Relaxed structures: Pm-3m ScPt3(100) on F-43m AlSb(100)

5 cells of ScPt3(100) on 4 of AlSb(100), with [02-1] along [01-1]; the film is strained by −1.9% and −1.9% in the plane and +2.1% along its normal. The learned potential PET-MAD placed the film on the substrate, for up to three pairs of terminations. DFT then relaxed up to 6 Å on each side of the interface, with the rest of the substrate held and the rest of the film rigid, and the same atoms of each slab alone.

The interface (32 Al, 45 Pt, 32 Sb and 15 Sc atoms), relaxed in r2SCAN+rVV10:
124
Lattice="0 8.7189 0 -8.7189 0 0 0 0 50.4" pbc="T T F"
Sb -2.275 0.003 7.361
Sb -6.635 4.363 7.361
Al -2.163 1.557 9.369
Al -6.527 2.814 9.375
Al -6.522 5.917 9.369
Al -2.167 7.173 9.375
Sb -8.706 2.181 10.77
Sb -4.342 2.196 10.764
Sb -4.346 6.54 10.77
Sb -8.702 6.556 10.764
Al -8.699 0.006 12.327
Al -4.381 0.01 12.315
Al -4.339 4.366 12.327
Al -0.022 4.369 12.315
Sb -6.539 0 13.855
Sb -2.18 0 13.855
Sb -6.539 4.359 13.855
Sb -2.18 4.359 13.855
Al -6.539 2.18 15.396
Al -2.18 2.18 15.396
Al -6.539 6.539 15.396
Al -2.18 6.539 15.396
Sb -4.359 2.18 16.937
Sb 0 2.18 16.937
Sb -4.359 6.539 16.937
Sb 0 6.539 16.937
Al -4.359 0 18.479
Al 0 0 18.479
Al -4.359 4.359 18.479
Al 0 4.359 18.479
Sb -6.539 0 20.02
Sb -2.18 0 20.02
Sb -6.539 4.359 20.02
Sb -2.18 4.359 20.02
Al -6.539 2.18 21.561
Al -2.18 2.18 21.561
Al -6.539 6.539 21.561
Al -2.18 6.539 21.561
Sb -4.359 2.18 23.103
Sb 0 2.18 23.103
Sb -4.359 6.539 23.103
Sb 0 6.539 23.103
Al -4.359 0 24.644
Al 0 0 24.644
Al -4.359 4.359 24.644
Al 0 4.359 24.644
Sb -6.539 0 26.185
Sb -2.18 0 26.185
Sb -6.539 4.359 26.185
Sb -2.18 4.359 26.185
Al -6.521 2.163 27.744
Al -2.28 2.219 27.708
Al -2.078 6.5 27.706
Al -6.554 6.555 27.744
Sb -0.065 1.971 29.178
Sb -4.291 6.743 29.179
Sb -4.368 2.462 29.361
Sb -8.708 6.255 29.357
Al -3.649 0.244 30.768
Al -0.703 8.47 30.768
Sb -2.172 4.357 30.984
Sb -6.535 8.715 31.162
Al -8.12 3.485 31.301
Al -4.949 5.221 31.298
Pt -2.175 8.714 32.712
Pt -1.298 2.598 32.821
Pt -3.929 3.419 32.824
Pt -0.42 5.29 32.825
Pt -3.051 6.111 32.82
Pt -7.383 1.756 32.94
Pt -6.534 4.355 32.892
Pt -5.685 6.953 32.938
Pt -4.752 0.844 32.953
Pt -8.316 7.864 32.952
Sc -2.175 4.354 34.837
Sc -0.44 0.858 34.917
Pt -3.035 1.726 34.913
Sc -5.665 2.619 34.948
Pt -8.286 3.481 34.922
Pt -4.782 5.228 34.922
Sc -7.403 6.09 34.947
Pt -1.315 6.983 34.913
Sc -3.909 7.85 34.917
Pt -6.534 8.714 34.982
Pt -1.312 2.615 36.941
Pt -3.906 3.491 36.942
Pt -0.443 5.218 36.942
Pt -3.037 6.094 36.942
Pt -4.784 0.87 36.968
Pt -7.42 1.745 36.964
Pt -6.534 4.354 36.953
Pt -5.648 6.964 36.964
Pt -8.284 7.838 36.968
Pt -2.175 8.714 36.952
Sc -0.43 0.866 38.976
Pt -3.047 1.74 38.971
Sc -5.662 2.609 38.976
Pt -8.278 3.483 38.971
Sc -2.174 4.353 38.976
Pt -4.791 5.227 38.971
Sc -7.405 6.097 38.976
Pt -1.303 6.971 38.971
Sc -3.918 7.841 38.976
Pt -6.534 8.715 38.971
Pt -4.789 0.867 41.006
Pt -7.407 1.739 41.005
Pt -1.302 2.611 41.006
Pt -3.92 3.483 41.005
Pt -6.533 4.354 41.006
Pt -0.432 5.226 41.005
Pt -3.045 6.098 41.006
Pt -5.664 6.97 41.005
Pt -8.277 7.842 41.006
Pt -2.176 8.714 41.005
Pt -3.047 1.741 42.994
Pt -8.278 3.485 42.994
Pt -4.791 5.229 42.994
Pt -1.303 6.972 42.994
Pt -6.535 8.716 42.994
Sc -0.432 0.866 43.107
Sc -5.664 2.61 43.107
Sc -2.176 4.354 43.107
Sc -7.408 6.098 43.107
Sc -3.92 7.841 43.107

The strained slab of Pm-3m ScPt3(100) alone (45 Pt and 15 Sc atoms), relaxed in r2SCAN+rVV10:
60
Lattice="0 8.7189 0 -8.7189 0 0 0 0 24" pbc="T T F"
Pt -4.788 0.866 6.949
Pt -7.404 1.738 6.949
Pt -1.301 2.61 6.948
Pt -3.917 3.482 6.949
Pt -6.532 4.354 6.949
Pt -0.429 5.226 6.949
Pt -3.045 6.098 6.948
Pt -5.66 6.969 6.949
Pt -8.276 7.841 6.949
Pt -2.173 8.713 6.948
Sc -0.429 0.866 8.839
Sc -5.661 2.61 8.839
Sc -2.173 4.354 8.838
Sc -7.404 6.097 8.839
Sc -3.917 7.841 8.839
Pt -3.045 1.738 8.887
Pt -8.277 3.482 8.887
Pt -4.789 5.226 8.888
Pt -1.301 6.97 8.887
Pt -6.533 8.713 8.888
Pt -4.789 0.866 10.903
Pt -7.405 1.739 10.903
Pt -1.301 2.61 10.903
Pt -3.917 3.482 10.903
Pt -6.533 4.354 10.903
Pt -0.43 5.226 10.903
Pt -3.045 6.098 10.903
Pt -5.661 6.97 10.903
Pt -8.276 7.841 10.903
Pt -2.173 8.714 10.903
Sc -0.429 0.865 12.916
Pt -3.046 1.74 12.911
Sc -5.66 2.609 12.916
Pt -8.277 3.483 12.911
Sc -2.173 4.353 12.916
Pt -4.789 5.227 12.911
Sc -7.404 6.097 12.916
Pt -1.302 6.971 12.911
Sc -3.917 7.841 12.916
Pt -6.533 8.715 12.911
Pt -4.788 0.867 14.946
Pt -7.406 1.739 14.945
Pt -1.3 2.611 14.946
Pt -3.918 3.483 14.945
Pt -6.531 4.354 14.946
Pt -0.431 5.226 14.945
Pt -3.044 6.098 14.946
Pt -5.662 6.97 14.945
Pt -8.275 7.842 14.946
Pt -2.175 8.714 14.945
Pt -3.046 1.741 16.934
Pt -8.277 3.485 16.934
Pt -4.789 5.228 16.934
Pt -1.302 6.972 16.934
Pt -6.533 8.716 16.934
Sc -0.431 0.866 17.047
Sc -5.662 2.61 17.047
Sc -2.175 4.354 17.047
Sc -7.406 6.097 17.047
Sc -3.919 7.841 17.047

The interface (32 Al, 45 Pt, 32 Sb and 15 Sc atoms), relaxed in r2SCAN+rVV10:
124
Lattice="0 8.7189 0 -8.7189 0 0 0 0 48" pbc="T T F"
Sb -6.259 0.012 7.039
Sb -2.444 0.012 7.033
Sb -6.804 4.372 7.033
Sb -1.899 4.371 7.039
Al -8.712 0.039 7.771
Al -4.352 4.399 7.771
Al -6.523 2.194 8.619
Al -2.176 2.189 8.619
Al -6.535 6.549 8.619
Al -2.163 6.553 8.619
Sb -8.709 2.143 10.211
Sb -4.35 2.217 10.216
Sb -4.349 6.503 10.211
Sb -8.709 6.577 10.216
Al -4.359 0 11.749
Al 0 0 11.749
Al -4.359 4.359 11.749
Al 0 4.359 11.749
Sb -6.539 0 13.29
Sb -2.18 0 13.29
Sb -6.539 4.359 13.29
Sb -2.18 4.359 13.29
Al -6.539 2.18 14.831
Al -2.18 2.18 14.831
Al -6.539 6.539 14.831
Al -2.18 6.539 14.831
Sb -4.359 2.18 16.373
Sb 0 2.18 16.373
Sb -4.359 6.539 16.373
Sb 0 6.539 16.373
Al -4.359 0 17.914
Al 0 0 17.914
Al -4.359 4.359 17.914
Al 0 4.359 17.914
Sb -6.539 0 19.455
Sb -2.18 0 19.455
Sb -6.539 4.359 19.455
Sb -2.18 4.359 19.455
Al -6.539 2.18 20.997
Al -2.18 2.18 20.997
Al -6.539 6.539 20.997
Al -2.18 6.539 20.997
Sb -4.359 2.18 22.538
Sb 0 2.18 22.538
Sb -4.359 6.539 22.538
Sb 0 6.539 22.538
Al -4.359 0 24.079
Al 0 0 24.079
Al -4.359 4.359 24.079
Al 0 4.359 24.079
Sb -6.525 0.088 25.585
Sb -6.565 4.351 25.645
Sb -2.152 4.438 25.585
Sb -2.195 8.669 25.672
Al -2.277 2.229 27.063
Al -6.58 6.612 27.08
Al -6.379 2.193 27.282
Al -1.987 6.519 27.343
Sb -0.048 2.22 28.504
Sb -4.378 6.485 28.543
Sb -4.184 3.226 28.736
Sb -8.471 7.614 28.889
Al -4.974 0.598 29.318
Al -0.657 4.882 29.332
Pt -0.603 0.672 30.72
Pt -5.022 5.026 30.718
Pt -7.574 5.862 30.746
Pt -3.194 1.555 30.791
Pt -5.862 2.421 30.844
Pt -2.413 4.119 30.814
Pt -1.548 6.777 30.782
Pt -6.734 8.493 30.797
Pt -8.408 3.238 30.888
Pt -4.106 7.636 30.867
Pt -1.494 2.412 32.847
Sc -4.135 3.266 32.843
Pt -6.732 4.191 32.842
Sc -0.631 5.047 32.815
Pt -3.232 5.893 32.842
Sc -5.852 6.768 32.835
Pt -8.482 7.653 32.816
Sc -2.356 8.536 32.845
Pt -4.982 0.648 32.856
Sc -7.595 1.513 32.852
Pt -0.625 0.672 34.878
Pt -3.244 1.547 34.871
Pt -5.86 2.416 34.861
Pt -8.47 3.293 34.862
Pt -2.369 4.156 34.868
Pt -4.981 5.029 34.857
Pt -7.602 5.912 34.867
Pt -1.494 6.773 34.876
Pt -4.112 7.644 34.872
Pt -6.734 8.515 34.877
Pt -4.987 0.674 36.885
Sc -7.602 1.544 36.89
Pt -1.5 2.418 36.885
Sc -4.114 3.288 36.89
Pt -6.731 4.162 36.885
Sc -0.627 5.032 36.89
Pt -3.243 5.906 36.885
Sc -5.858 6.775 36.89
Pt -8.475 7.649 36.885
Sc -2.371 8.519 36.89
Pt -0.629 0.673 38.919
Pt -3.242 1.545 38.92
Pt -5.86 2.417 38.919
Pt -8.473 3.289 38.92
Pt -2.373 4.161 38.919
Pt -4.986 5.033 38.92
Pt -7.604 5.905 38.919
Pt -1.498 6.777 38.92
Pt -4.116 7.649 38.919
Pt -6.729 8.52 38.92
Pt -4.987 0.675 40.909
Pt -1.5 2.419 40.909
Pt -6.731 4.163 40.909
Pt -3.243 5.907 40.909
Pt -8.475 7.651 40.909
Sc -7.604 1.545 41.022
Sc -4.117 3.288 41.022
Sc -0.629 5.032 41.022
Sc -5.86 6.776 41.022
Sc -2.373 8.52 41.022

The interface (32 Al, 45 Pt, 32 Sb and 15 Sc atoms), relaxed in r2SCAN+rVV10:
124
Lattice="0 8.7189 0 -8.7189 0 0 0 0 50.4" pbc="T T F"
Sb -2.275 0.003 7.31
Sb -6.635 4.363 7.31
Al -2.163 1.557 9.318
Al -6.527 2.814 9.324
Al -6.522 5.917 9.318
Al -2.167 7.173 9.324
Sb -8.706 2.181 10.72
Sb -4.342 2.196 10.713
Sb -4.346 6.54 10.72
Sb -8.702 6.556 10.713
Al -8.699 0.006 12.276
Al -4.381 0.01 12.264
Al -4.339 4.366 12.276
Al -0.022 4.369 12.264
Sb -6.539 0 13.804
Sb -2.18 0 13.804
Sb -6.539 4.359 13.804
Sb -2.18 4.359 13.804
Al -6.539 2.18 15.346
Al -2.18 2.18 15.346
Al -6.539 6.539 15.346
Al -2.18 6.539 15.346
Sb -4.359 2.18 16.887
Sb 0 2.18 16.887
Sb -4.359 6.539 16.887
Sb 0 6.539 16.887
Al -4.359 0 18.428
Al 0 0 18.428
Al -4.359 4.359 18.428
Al 0 4.359 18.428
Sb -6.539 0 19.97
Sb -2.18 0 19.97
Sb -6.539 4.359 19.97
Sb -2.18 4.359 19.97
Al -6.539 2.18 21.511
Al -2.18 2.18 21.511
Al -6.539 6.539 21.511
Al -2.18 6.539 21.511
Sb -4.359 2.18 23.052
Sb 0 2.18 23.052
Sb -4.359 6.539 23.052
Sb 0 6.539 23.052
Al -4.359 0 24.593
Al 0 0 24.593
Al -4.359 4.359 24.593
Al 0 4.359 24.593
Sb -6.539 0 26.135
Sb -2.18 0 26.135
Sb -6.539 4.359 26.135
Sb -2.18 4.359 26.135
Al -6.628 2.168 27.617
Al -2.22 2.204 27.73
Al -2.027 6.488 27.691
Al -6.499 6.583 27.655
Sb -4.279 6.607 29.133
Sb -4.517 2.365 29.159
Sb -0.01 2.013 29.253
Sb -8.557 6.334 29.297
Al -5.022 4.526 30.736
Al -0.324 8.486 30.849
Sb -5.982 0.499 30.998
Al -8.189 4.028 30.994
Sb -2.251 4.704 31.177
Al -3.284 8.107 31.184
Pt -6.407 4.647 32.798
Pt -4.509 1.121 33.119
Pt -1.013 3.199 33.092
Pt -2.829 6.547 33.122
Sc -5.466 7.198 33.147
Pt -7.993 8.324 33.092
Sc -1.835 0.541 33.243
Sc -7.164 2.137 33.215
Sc -0.191 5.837 33.183
Sc -3.78 3.783 33.328
Pt -8.014 3.936 35.132
Pt -4.583 5.616 35.137
Pt -7.159 6.503 35.122
Pt -6.28 0.375 35.167
Pt -0.163 1.337 35.173
Pt -2.793 2.154 35.17
Pt -5.447 2.984 35.17
Pt -1.926 4.808 35.176
Pt -1.04 7.419 35.164
Pt -3.67 8.221 35.163
Sc -1.927 0.415 37.191
Pt -4.538 1.267 37.189
Sc -7.159 2.158 37.195
Pt -1.054 3.041 37.188
Sc -3.673 3.898 37.188
Pt -6.292 4.765 37.178
Sc -0.182 5.65 37.187
Pt -2.803 6.516 37.186
Sc -5.418 7.376 37.191
Pt -8.027 8.267 37.185
Pt -6.284 0.413 39.2
Pt -0.181 1.284 39.198
Pt -2.796 2.157 39.2
Pt -5.412 3.028 39.198
Pt -8.028 3.901 39.2
Pt -1.925 4.772 39.198
Pt -4.54 5.644 39.2
Pt -7.156 6.516 39.198
Pt -1.053 7.388 39.2
Pt -3.669 8.26 39.198
Pt -4.541 1.285 41.195
Pt -1.054 3.029 41.195
Pt -6.285 4.772 41.195
Pt -2.797 6.516 41.195
Pt -8.029 8.26 41.195
Sc -1.924 0.413 41.255
Sc -7.155 2.157 41.255
Sc -3.667 3.901 41.255
Sc -0.18 5.644 41.255
Sc -5.411 7.388 41.255
Pt -6.283 0.412 43.157
Pt -0.181 1.283 43.156
Pt -2.796 2.156 43.157
Pt -5.413 3.027 43.156
Pt -8.027 3.9 43.157
Pt -1.925 4.771 43.156
Pt -4.54 5.644 43.157
Pt -7.157 6.515 43.156
Pt -1.052 7.388 43.157
Pt -3.669 8.258 43.156

The strained slab of Pm-3m ScPt3(100) alone (45 Pt and 15 Sc atoms), relaxed in r2SCAN+rVV10:
60
Lattice="0 8.7189 0 -8.7189 0 0 0 0 24" pbc="T T F"
Sc -1.914 0.424 6.981
Sc -7.146 2.168 6.981
Sc -3.658 3.912 6.981
Sc -0.171 5.656 6.981
Sc -5.402 7.4 6.981
Pt -4.53 1.297 7.092
Pt -1.042 3.041 7.092
Pt -6.274 4.785 7.092
Pt -2.787 6.528 7.092
Pt -8.017 8.272 7.092
Pt -6.274 0.425 9.062
Pt -0.171 1.297 9.062
Pt -2.786 2.169 9.062
Pt -5.402 3.04 9.062
Pt -8.018 3.912 9.062
Pt -1.914 4.784 9.063
Pt -4.53 5.656 9.063
Pt -7.146 6.528 9.063
Pt -1.042 7.4 9.062
Pt -3.658 8.272 9.063
Sc -1.914 0.425 11.074
Pt -4.53 1.297 11.078
Sc -7.146 2.168 11.074
Pt -1.043 3.04 11.078
Sc -3.658 3.912 11.074
Pt -6.274 4.784 11.078
Sc -0.171 5.656 11.074
Pt -2.786 6.528 11.078
Sc -5.402 7.4 11.074
Pt -8.018 8.272 11.078
Pt -6.274 0.425 13.091
Pt -0.171 1.296 13.089
Pt -2.786 2.169 13.091
Pt -5.402 3.04 13.089
Pt -8.018 3.913 13.091
Pt -1.915 4.784 13.089
Pt -4.53 5.656 13.091
Pt -7.146 6.528 13.089
Pt -1.043 7.4 13.091
Pt -3.658 8.271 13.089
Sc -1.913 0.425 15.146
Pt -4.531 1.297 15.086
Sc -7.145 2.169 15.146
Pt -1.043 3.041 15.086
Sc -3.657 3.913 15.146
Pt -6.275 4.784 15.086
Sc -0.17 5.656 15.146
Pt -2.787 6.528 15.086
Sc -5.401 7.4 15.146
Pt -8.018 8.272 15.086
Pt -6.273 0.424 17.049
Pt -0.171 1.295 17.048
Pt -2.786 2.168 17.049
Pt -5.402 3.039 17.048
Pt -8.017 3.912 17.049
Pt -1.915 4.783 17.048
Pt -4.529 5.656 17.049
Pt -7.146 6.527 17.048
Pt -1.042 7.399 17.049
Pt -3.659 8.27 17.048
